Relaxed crystal structures

UCu2Sn (P63/mmc), relaxed in PBE:
{"group": "P6_3/mmc", "cell": {"a": 4.512, "c": 8.606}, "sites": [["U", "2c", "1/3", "2/3", 0.25], ["Sn", "2a", 0, 0, 0], ["Cu", "4f", "1/3", "2/3", 0.602]]}
